YHSSe (P21/m)

YHSSe was built from YHOSe (P21/m; itself a constructed crystal) by replacing O by S.

How was it computed?
Structure relaxed by r2SCAN in our DFT code. Also run on that structure: the hybrid HSE06 (VASP). Relaxed separately: PBEsol (our DFT code).

Computing times, on virtual CPUs of a shared AMD EPYC server
Method | k-points | One run
r2SCAN (our DFT code) | 5×7×4 | 46 s on 1 CPU
PBEsol (our DFT code) | 5×7×4 | 28 s on 1 CPU
mTASK (VASP) | 5×7×4 | not given
HSE06 (VASP) | 3×4×3 | not given
RS-DDH (our DFT code) | 3×4×3 | 62 s on 1 CPU
One run is the wall time to compute the 8-atom cell from scratch, at fixed geometry with those k-points, plus any analysis of its bands, orbitals and charges, which differs between methods. One run of RS-DDH (our DFT code) leaves out the run for its permittivity.

An atom moved by 0.8 Å as the cell relaxed, so its bonds may not be those that it was built with. The formation energy's elemental references include the S8 molecule.

Where are the atoms?
{"space_group": "P21/m (No. 11)", "abc_angstrom": [5.631, 4.239, 7.353], "angles": [90, 109.38, 90], "sites": [["H", "2e", 0.4738, 0.25, 0.0754], ["S", "2e", 0.2299, 0.25, 0.0609], ["Se", "2e", 0.2841, 0.25, 0.5848], ["Y", "2e", 0.1659, 0.75, 0.3099]]}

Y has 3 S at 2.89 to 2.90 and 4 Se at 2.85 to 2.93 Å.

What is known of its stability?
At 0 K, r2SCAN finds no imaginary vibration at the zone centre, though PBEsol finds it unstable against strain.

What does the calculation predict?
Property | r2SCAN | HSE06 | PBEsol
Band gap (eV) | 2.07 | 2.60 | 1.51
Formation energy (eV/atom) | −1.488 | n/a | −1.309
Volume per atom (Å³) | 20.69 | n/a | 19.78
Mean static permittivity | 11.0 | n/a | 12.1
Harmonic-mean electron mass (m_e) | 1.067 | n/a | 0.992
Harmonic-mean hole mass (m_e) | n/a | n/a | 0.51

In r2SCAN the valence edge is mainly Se p; the conduction edge is mainly Y d. mTASK in the program VASP disagrees on the band gap, giving 3.34 eV.